Relaxed structures from a DFT study of randomly placed Ti atoms on Al sites in Al3Ti (I4/mmm); D022 structure, 6.2 per 100 lattice sites, or 8% of the Al sites

They can include metastable forms, forms that only their symmetry keeps from distorting, and reference structures, such as a clean host or a free molecule. Many lattices were held, and may come from another functional. Learned potentials proposed many of the starting structures, and made any amorphous part.

A periodic cell (132 Al and 60 Ti atoms), relaxed in PBEsol with the lattice free:
192
Lattice="-7.7081 7.6829 -8.4833 3.8585 11.5455 8.4982 11.5624 3.8419 -8.4833" pbc="T T T"
Al 1.96 11.546 -14.83
Al 3.875 13.458 -14.848
Ti 5.784 9.61 -12.752
Ti 2.005 9.567 -12.731
Al 3.884 11.524 -12.735
Ti 0.038 11.568 -12.68
Ti 2.008 13.466 -12.729
Ti 5.778 13.468 -12.713
Al 3.871 15.365 -12.697
Ti 5.735 17.265 -12.676
Al 0.028 9.606 -10.651
Al 1.953 7.667 -10.609
Al 5.782 7.678 -10.609
Al 3.892 9.591 -10.602
Al 7.703 9.602 -10.624
Al 1.962 11.528 -10.632
Al 5.798 11.51 -10.622
Al 3.888 13.439 -10.588
Al 7.703 13.427 -10.601
Al 1.953 15.353 -10.586
Al 5.79 15.355 -10.563
Al 5.786 19.228 -10.575
Al 3.841 17.295 -10.534
Al 1.91 5.752 -8.46
Al 5.807 5.758 -8.492
Al 9.659 5.774 -8.513
Ti -7.68 7.676 -8.475
Ti -3.89 7.724 -8.47
Ti 0.017 7.703 -8.465
Ti 3.854 7.667 -8.478
Ti 7.728 7.655 -8.502
Al -1.939 9.639 -8.489
Al 1.949 9.606 -8.492
Al 5.784 9.609 -8.465
Al 9.655 9.602 -8.481
Ti 3.858 11.526 -8.481
Ti 7.715 11.513 -8.472
Ti 0.009 11.552 -8.54
Al 5.801 13.423 -8.472
Al 1.935 13.455 -8.484
Ti 3.846 15.323 -8.469
Ti 7.755 15.341 -8.489
Ti 5.798 17.279 -8.453
Ti 7.758 19.254 -8.489
Al 5.814 21.163 -8.463
Al 1.923 17.312 -8.446
Al 3.826 5.749 -6.351
Al -3.852 5.757 -6.424
Ti -0.019 5.789 -6.4
Al -5.77 7.694 -6.364
Ti -1.936 7.704 -6.409
Al 5.784 7.681 -6.361
Al 9.65 7.681 -6.359
Al -3.865 9.636 -6.364
Al 0.006 9.628 -6.363
Al 3.843 9.611 -6.359
Al 7.729 9.597 -6.374
Al -1.925 11.525 -6.353
Al 1.928 11.535 -6.362
Ti 5.805 11.52 -6.365
Al 3.851 13.444 -6.355
Al -0.007 13.455 -6.368
Al 1.937 15.383 -6.358
Al 5.788 15.357 -6.38
Al 3.851 17.307 -6.375
Al 7.73 17.287 -6.375
Al 5.805 19.222 -6.373
Al 9.655 19.222 -6.355
Al 7.736 21.152 -6.358
Al 5.776 3.851 -6.34
Al 7.726 5.767 -6.335
Al 1.94 7.71 -6.349
Al 11.555 9.617 -6.335
Al 9.626 11.528 -6.331
Al -3.856 13.448 -6.324
Al 7.732 13.444 -6.35
Al -1.924 15.389 -6.328
Al 9.65 15.361 -6.347
Al 0.001 17.303 -6.321
Al 3.881 21.17 -6.324
Al -0.005 3.879 -4.278
Ti -1.92 5.793 -4.303
Al -3.849 7.707 -4.276
Al -0.01 7.711 -4.303
Al 3.866 11.559 -4.255
Ti 5.79 13.457 -4.26
Al 3.871 19.223 -4.266
Al 3.856 3.828 -4.229
Ti 1.905 5.801 -4.24
Ti 5.726 5.793 -4.214
Al 3.825 7.711 -4.217
Al 7.748 7.689 -4.235
Ti -1.932 9.626 -4.24
Ti 1.939 9.639 -4.217
Ti 5.804 9.619 -4.224
Ti 9.66 9.602 -4.197
Al -3.868 11.539 -4.225
Al 0.014 11.53 -4.234
Al 7.699 11.505 -4.211
Al 11.562 11.543 -4.194
Ti -1.899 13.41 -4.231
Ti 1.909 13.467 -4.231
Ti 9.655 13.455 -4.233
Al -0.015 15.373 -4.24
Al 3.859 15.374 -4.245
Al 7.728 15.366 -4.232
Al 11.558 15.401 -4.202
Ti -1.911 17.319 -4.196
Ti 1.937 17.302 -4.218
Ti 5.807 17.288 -4.241
Ti 9.639 17.295 -4.238
Al 7.737 19.215 -4.237
Al -0.004 1.937 -2.121
Al 3.833 1.943 -2.115
Al -1.898 3.86 -2.139
Al 1.909 3.867 -2.134
Ti 5.769 3.879 -2.134
Al -0.002 5.798 -2.113
Al 3.824 5.798 -2.104
Al 7.727 5.801 -2.143
Al -1.911 7.695 -2.108
Al 1.912 7.71 -2.112
Al 5.737 7.683 -2.086
Al 0.005 9.605 -2.115
Al 3.84 9.635 -2.088
Ti 7.714 9.565 -2.102
Al -1.921 11.512 -2.118
Al 1.923 11.531 -2.109
Al 5.787 11.529 -2.086
Al 9.627 11.54 -2.096
Al -3.859 13.445 -2.114
Al -0.002 13.432 -2.125
Al 3.859 13.43 -2.114
Al 7.737 13.449 -2.123
Al 11.544 13.476 -2.09
Al -1.929 15.363 -2.149
Al 1.919 15.356 -2.117
Al 5.794 15.366 -2.113
Al 9.643 15.382 -2.093
Al 13.504 15.399 -2.1
Al -0.017 17.303 -2.114
Al 3.871 17.301 -2.118
Al 7.732 17.293 -2.094
Ti 11.577 17.325 -2.117
Al 1.911 19.237 -2.104
Ti 1.901 17.292 -0.082
Al 1.911 1.946 0.005
Ti 0.02 3.865 0.011
Ti 3.826 3.884 0.001
Al 1.913 5.798 0.018
Al 5.749 5.772 -0.003
Ti -0.002 7.69 0.035
Ti 7.701 7.69 0.008
Al -1.909 9.601 0.016
Al 1.9 9.616 0.035
Al 5.768 9.608 0.008
Ti -0.011 11.535 0.008
Ti 3.813 11.532 0.038
Ti 7.735 11.51 0.025
Al -1.942 13.434 -0.006
Al 1.904 13.446 0.009
Al 5.786 13.442 0.03
Ti -0.066 15.315 -0.029
Ti 3.866 15.353 0
Ti 7.712 15.38 0.026
Ti 11.6 15.424 0.006
Al -1.912 17.303 0
Ti 3.82 7.713 0.079
Ti 11.555 11.589 0.051
Al 9.632 13.471 0.072
Al 1.92 3.857 2.132
Al -0.009 9.61 2.145
Al 1.9 11.536 2.147
Al 5.771 11.518 2.145
Ti 9.606 11.565 2.134
Al -0.001 13.453 2.116
Al 3.851 13.46 2.132
Ti 7.685 13.472 2.137
Al 1.904 15.387 2.078
Al 5.769 15.393 2.141
Al 1.899 7.694 2.179
Al 3.837 9.632 2.168
Ti 3.855 7.703 4.218
Al 7.703 11.55 4.225
Al -0.006 15.371 4.24
Ti 1.883 9.638 4.272
Al 3.838 11.519 4.263
Ti 1.929 13.472 4.258
Ti 5.753 13.454 4.251
Ti 9.599 13.468 4.254
Al 3.849 9.633 6.354
Al 5.785 11.561 6.373

A periodic cell (132 Al and 60 Ti atoms), relaxed in PBEsol with the lattice free:
192
Lattice="13.4701 -1.9289 -4.2374 -1.9189 5.7875 -12.6954 5.7696 13.4999 4.2279" pbc="T T T"
Al 9.602 3.898 -14.807
Al 7.693 5.795 -14.815
Al 11.528 5.814 -14.82
Al 11.531 3.913 -12.756
Al 7.682 3.904 -12.667
Ti 1.929 5.799 -12.706
Ti 5.765 5.813 -12.696
Ti 9.591 5.828 -12.687
Ti 13.466 5.822 -12.717
Al 3.852 7.737 -12.719
Al 7.689 7.736 -12.699
Al 11.531 7.735 -12.71
Ti 13.47 9.636 -12.705
Ti 5.773 9.65 -12.734
Ti 9.62 9.651 -12.713
Al 7.718 11.552 -12.693
Al 11.55 11.568 -12.689
Al 15.381 11.572 -12.69
Ti 13.47 13.492 -12.685
Al 15.399 15.425 -12.677
Al 11.543 1.969 -10.63
Al 1.928 3.897 -10.566
Al 9.626 3.914 -10.559
Al 13.448 3.898 -10.592
Ti -0.012 5.836 -10.614
Al 3.843 5.835 -10.582
Al 7.703 5.827 -10.572
Al 11.533 5.802 -10.582
Al 5.759 7.745 -10.581
Al 9.635 7.726 -10.592
Al 13.467 7.713 -10.593
Al 1.934 7.756 -10.612
Al -0.005 9.638 -10.605
Al 7.706 9.642 -10.586
Al 11.55 9.634 -10.58
Al 15.38 9.628 -10.586
Al 3.843 9.653 -10.591
Al 1.917 11.569 -10.583
Al 5.771 11.551 -10.568
Al 13.475 11.574 -10.577
Al 3.847 13.49 -10.592
Al 11.562 13.5 -10.551
Al 15.398 13.498 -10.563
Al 5.782 15.428 -10.585
Al 13.47 15.44 -10.574
Ti 17.32 15.467 -10.563
Al 11.544 17.374 -10.572
Al 5.773 3.91 -10.535
Al 9.638 11.542 -10.543
Al 7.699 13.487 -10.533
Al 9.636 15.442 -10.537
Al 9.621 1.93 -8.5
Ti 11.556 3.852 -8.472
Ti -0.018 3.98 -8.539
Ti 3.844 3.951 -8.469
Al 1.917 5.845 -8.512
Al 13.477 5.774 -8.471
Ti 3.826 7.739 -8.478
Ti 11.577 7.72 -8.465
Ti 15.394 7.709 -8.463
Al 13.483 9.62 -8.468
Al 1.926 9.664 -8.487
Ti 11.61 11.534 -8.478
Ti 3.829 11.597 -8.467
Ti 9.645 13.49 -8.5
Al 13.473 13.504 -8.451
Ti 15.381 15.446 -8.451
Ti 7.71 3.937 -8.403
Al 5.775 5.824 -8.41
Al 9.646 5.814 -8.388
Ti 7.71 7.734 -8.423
Al 9.634 9.641 -8.425
Al 5.749 9.651 -8.429
Ti 7.668 11.525 -8.443
Ti 15.36 11.546 -8.449
Al 5.777 13.493 -8.436
Ti 3.863 15.423 -8.441
Ti 7.685 15.443 -8.438
Ti 11.566 15.483 -8.423
Al 5.764 17.375 -8.41
Al 9.622 17.372 -8.447
Al 3.853 1.93 -6.419
Al 7.707 1.935 -6.361
Al 11.545 1.93 -6.374
Al 13.473 3.841 -6.373
Al 1.915 3.906 -6.413
Al 5.787 3.892 -6.35
Al 3.834 5.818 -6.36
Al 11.574 5.776 -6.361
Al 15.38 5.771 -6.358
Al 1.914 7.726 -6.354
Al 3.826 9.641 -6.353
Al 11.6 9.641 -6.357
Al 9.633 11.514 -6.398
Al 7.699 13.47 -6.353
Ti 15.401 13.501 -6.391
Al 9.631 3.868 -6.326
Ti 7.733 5.873 -6.274
Al 5.721 7.729 -6.32
Ti 9.658 7.744 -6.334
Al 13.475 7.695 -6.342
Ti 7.694 9.573 -6.314
Al 15.391 9.617 -6.342
Al 5.762 11.524 -6.349
Al 13.481 11.546 -6.343
Al 3.849 13.475 -6.319
Al 11.56 13.485 -6.346
Al 5.772 15.426 -6.297
Al 9.616 15.433 -6.327
Al 13.466 15.467 -6.29
Al 7.69 -0.007 -4.252
Al 11.538 0.002 -4.254
Ti 1.917 1.925 -4.332
Ti 5.719 1.884 -4.293
Ti 13.455 1.929 -4.269
Al 11.559 3.839 -4.261
Al 0.007 3.867 -4.285
Al 3.833 3.85 -4.271
Ti 1.919 5.778 -4.256
Ti 9.659 5.822 -4.255
Al 11.583 11.544 -4.251
Al 15.4 11.573 -4.273
Ti 9.626 13.398 -4.267
Ti 13.495 13.479 -4.253
Ti 17.325 13.495 -4.304
Ti 3.89 15.419 -4.262
Ti 13.468 -1.923 -4.242
Ti 9.651 1.883 -4.242
Al 15.38 3.834 -4.249
Ti 7.703 3.857 -4.224
Ti 5.735 5.813 -4.233
Ti 13.483 5.767 -4.228
Al 3.813 7.713 -4.226
Al 7.705 7.723 -4.238
Al 11.581 7.718 -4.226
Al 15.4 7.697 -4.22
Ti 5.747 9.633 -4.188
Ti 9.64 9.64 -4.234
Ti 13.502 9.622 -4.216
Ti 17.29 9.657 -4.241
Al 3.834 11.547 -4.225
Al 7.706 11.502 -4.25
Ti 5.8 13.374 -4.237
Ti 7.714 15.406 -4.212
Ti 11.483 15.438 -4.226
Al 7.686 1.918 -2.158
Al 5.759 3.846 -2.163
Al 3.848 13.47 -2.155
Al 7.709 13.455 -2.165
Al 11.556 13.466 -2.171
Al 5.767 15.42 -2.201
Al 5.765 0 -2.128
Al 0.006 1.934 -2.149
Al 3.828 1.93 -2.146
Al 11.546 1.926 -2.132
Al 9.633 3.846 -2.149
Al 13.47 3.845 -2.127
Al 1.912 3.853 -2.15
Al 3.826 5.77 -2.135
Al 7.703 5.784 -2.138
Al 11.57 5.783 -2.119
Al 15.386 5.77 -2.114
Al 5.775 7.7 -2.089
Al 9.634 7.707 -2.087
Al 13.484 7.706 -2.1
Al 17.31 7.711 -2.134
Al 3.829 9.617 -2.083
Al 7.711 9.607 -2.06
Al 11.578 9.62 -2.109
Al 15.398 9.63 -2.109
Al 5.777 11.543 -2.087
Al 9.635 11.533 -2.126
Al 13.495 11.552 -2.129
Al 17.307 11.559 -2.132
Al 15.398 13.492 -2.126
Al 1.926 1.941 -0.026
Ti 3.86 3.878 -0.043
Al 5.776 5.785 -0.01
Ti 7.751 7.649 0.03
Ti 3.802 7.661 0.005
Ti 11.543 7.71 0.048
Ti 5.78 9.62 -0.005
Al 9.624 9.632 0.022
Al 13.474 9.634 0.018
Ti 7.735 11.597 -0.016
Ti 11.548 11.558 -0.006
Ti 15.383 11.58 -0.004
Al 5.781 13.483 -0.041
Al 9.616 13.486 -0.036
Al 5.781 11.57 2.074
Al 9.614 11.572 2.126
Al 7.695 13.494 2.081

A periodic cell (132 Al and 60 Ti atoms), relaxed in PBEsol with the lattice free:
192
Lattice="-1.923 -13.48 -4.2537 13.4761 -1.9252 -4.2621 5.763 -5.7711 12.7451" pbc="T T T"
Al 9.622 -15.422 -6.389
Al 7.71 -13.487 -6.4
Ti 11.547 -13.469 -6.4
Al 9.614 -11.541 -6.373
Al 11.578 -9.63 -6.368
Al 7.701 -15.413 -4.269
Al 11.551 -15.397 -4.302
Ti 1.96 -13.511 -4.286
Ti 5.795 -13.484 -4.258
Ti 9.614 -13.471 -4.273
Al 3.867 -11.579 -4.304
Al 11.585 -11.573 -4.309
Al 7.68 -11.549 -4.254
Al 11.567 -7.687 -4.253
Ti 9.63 -5.761 -4.261
Al 11.565 -3.85 -4.266
Ti 5.734 -9.626 -4.242
Ti 9.61 -9.627 -4.231
Al 7.693 -7.689 -4.231
Al 11.562 -17.307 -2.158
Al 5.763 -15.399 -2.15
Al 13.456 -15.399 -2.167
Al 0.006 -13.481 -2.166
Al 1.959 -11.571 -2.168
Ti 0.008 -9.64 -2.167
Al 1.948 -7.685 -2.151
Ti 9.627 -7.715 -2.153
Al 11.557 -5.783 -2.158
Al 9.641 -15.401 -2.142
Al 3.857 -13.485 -2.126
Al 7.701 -13.481 -2.146
Al 11.544 -13.458 -2.137
Al 5.755 -11.561 -2.133
Al 13.465 -11.555 -2.134
Al 9.623 -11.546 -2.132
Al 11.563 -9.657 -2.134
Al 3.834 -9.632 -2.098
Al 7.675 -9.639 -2.123
Al 5.76 -7.7 -2.114
Al 13.473 -7.674 -2.145
Al 3.834 -5.757 -2.116
Al 7.689 -5.783 -2.123
Al 9.618 -3.862 -2.133
Al 13.48 -3.86 -2.135
Ti 5.767 -3.821 -2.127
Al 7.72 -1.921 -2.13
Ti 0.003 -11.56 -0.059
Al 5.795 -1.923 -0.053
Al 9.648 -17.299 -0.034
Al 13.463 -17.319 -0.039
Ti 3.843 -15.404 -0.013
Ti 7.699 -15.387 -0.024
Ti 11.568 -15.375 -0.01
Ti 15.368 -15.401 -0.041
Al 1.938 -13.495 -0.038
Al 5.77 -13.494 0.001
Al 9.621 -13.485 0.004
Al 13.466 -13.47 -0.02
Ti 3.862 -11.583 0.01
Ti 7.691 -11.583 0.017
Ti 11.529 -11.572 0.026
Al 5.769 -9.663 0.022
Al 1.926 -9.621 -0.006
Al 9.602 -9.634 -0.007
Al 13.481 -9.636 -0.032
Ti 0.061 -7.727 -0.007
Ti 3.862 -7.71 0.045
Ti 7.69 -7.731 0.004
Ti 11.503 -7.686 0.004
Al 1.95 -5.779 0.011
Al 5.776 -5.751 -0.026
Al 9.627 -5.81 -0.007
Al 13.455 -5.768 -0.011
Ti 11.538 -3.862 -0.001
Ti 0.041 -3.815 -0.019
Ti 3.86 -3.832 -0.02
Ti 7.69 -3.849 -0.008
Al 1.937 -1.918 -0.034
Ti -0.002 -0.024 -0.006
Al 13.459 -19.261 2.087
Al 15.377 -17.353 2.093
Al 7.713 -17.289 2.119
Al 11.561 -17.315 2.112
Al 1.901 -15.4 2.103
Al 5.761 -15.402 2.109
Al 9.642 -15.4 2.114
Al 13.49 -15.402 2.113
Al 3.826 -13.508 2.126
Al 7.699 -13.525 2.137
Al 11.568 -13.49 2.137
Al 15.388 -13.475 2.097
Al 1.929 -11.555 2.099
Al 5.77 -11.586 2.14
Al 9.616 -11.591 2.144
Al 13.477 -11.535 2.117
Al 3.848 -9.651 2.139
Al 7.716 -9.648 2.147
Al 11.527 -9.646 2.13
Al 15.38 -9.615 2.118
Ti 1.923 -7.698 2.128
Al 5.772 -7.71 2.148
Al 13.459 -7.715 2.087
Al 3.863 -5.758 2.107
Al 7.699 -5.764 2.13
Al 15.374 -5.769 2.076
Ti 11.555 -5.743 2.111
Al 1.929 -3.841 2.097
Al 5.772 -3.837 2.127
Al 9.616 -3.824 2.104
Al 3.869 -1.914 2.099
Al 9.62 -7.693 2.165
Al 15.391 -19.284 4.224
Ti 17.311 -17.361 4.231
Ti 5.74 -17.322 4.214
Ti 13.492 -17.337 4.207
Ti 1.928 -9.622 4.239
Ti 13.451 -9.615 4.247
Ti 17.309 -9.598 4.228
Al 3.842 -7.698 4.237
Al 11.531 -7.682 4.215
Al 15.382 -7.705 4.214
Ti 1.925 -5.775 4.215
Ti 13.46 -5.773 4.215
Ti 17.28 -5.774 4.199
Ti 5.748 -5.71 4.246
Ti 9.665 -5.715 4.224
Al 3.842 -3.83 4.224
Al 7.695 -3.817 4.231
Ti 1.936 -1.931 4.215
Al 11.569 -19.256 4.254
Ti 9.654 -17.331 4.252
Al 3.829 -15.412 4.277
Al 7.693 -15.409 4.291
Al 11.561 -15.407 4.277
Al 15.38 -15.38 4.263
Ti 5.739 -13.51 4.254
Ti 9.651 -13.502 4.256
Ti 13.496 -13.462 4.256
Ti 17.268 -13.457 4.269
Al 3.82 -11.578 4.254
Al 7.696 -11.577 4.267
Al 11.562 -11.561 4.274
Al 15.383 -11.535 4.289
Ti 5.763 -9.697 4.281
Ti 9.624 -9.68 4.283
Ti 7.672 -7.701 4.271
Al 3.846 -17.327 6.342
Al 5.754 -7.691 6.338
Al 9.617 -7.691 6.338
Al 17.316 -7.682 6.343
Al 3.833 -5.775 6.347
Al 7.682 -5.741 6.326
Ti 9.626 -19.246 6.368
Al 7.686 -17.344 6.354
Al 11.563 -17.327 6.368
Ti 5.809 -15.389 6.375
Ti 9.6 -15.412 6.371
Al 13.446 -15.412 6.371
Al 3.804 -13.488 6.386
Al 11.554 -13.466 6.391
Ti 15.403 -13.501 6.401
Al 7.703 -13.441 6.368
Al 5.721 -11.591 6.394
Al 9.646 -11.565 6.392
Al 13.47 -11.536 6.392
Al 17.317 -11.536 6.368
Ti 7.674 -9.68 6.35
Al 3.813 -9.608 6.383
Al 11.56 -9.613 6.367
Al 15.394 -9.615 6.361
Al 13.471 -7.695 6.364
Al 11.555 -5.77 6.371
Al 5.744 -3.81 6.363
Ti 7.658 -7.681 8.422
Al 5.757 -17.329 8.494
Ti 7.725 -15.39 8.479
Al 5.751 -13.468 8.5
Al 9.62 -13.457 8.485
Ti 7.674 -11.507 8.492
Ti 11.533 -11.508 8.532
Al 5.75 -9.604 8.469
Al 9.603 -9.594 8.49
Al 13.45 -9.608 8.522
Ti 11.551 -7.675 8.503
Ti 15.406 -7.716 8.462
Al 5.736 -5.759 8.465
Al 9.624 -5.76 8.497
Al 5.772 -11.52 10.622
Al 7.693 -9.598 10.612
Al 5.751 -7.701 10.597
Al 9.597 -7.682 10.588
Al 7.687 -5.756 10.594
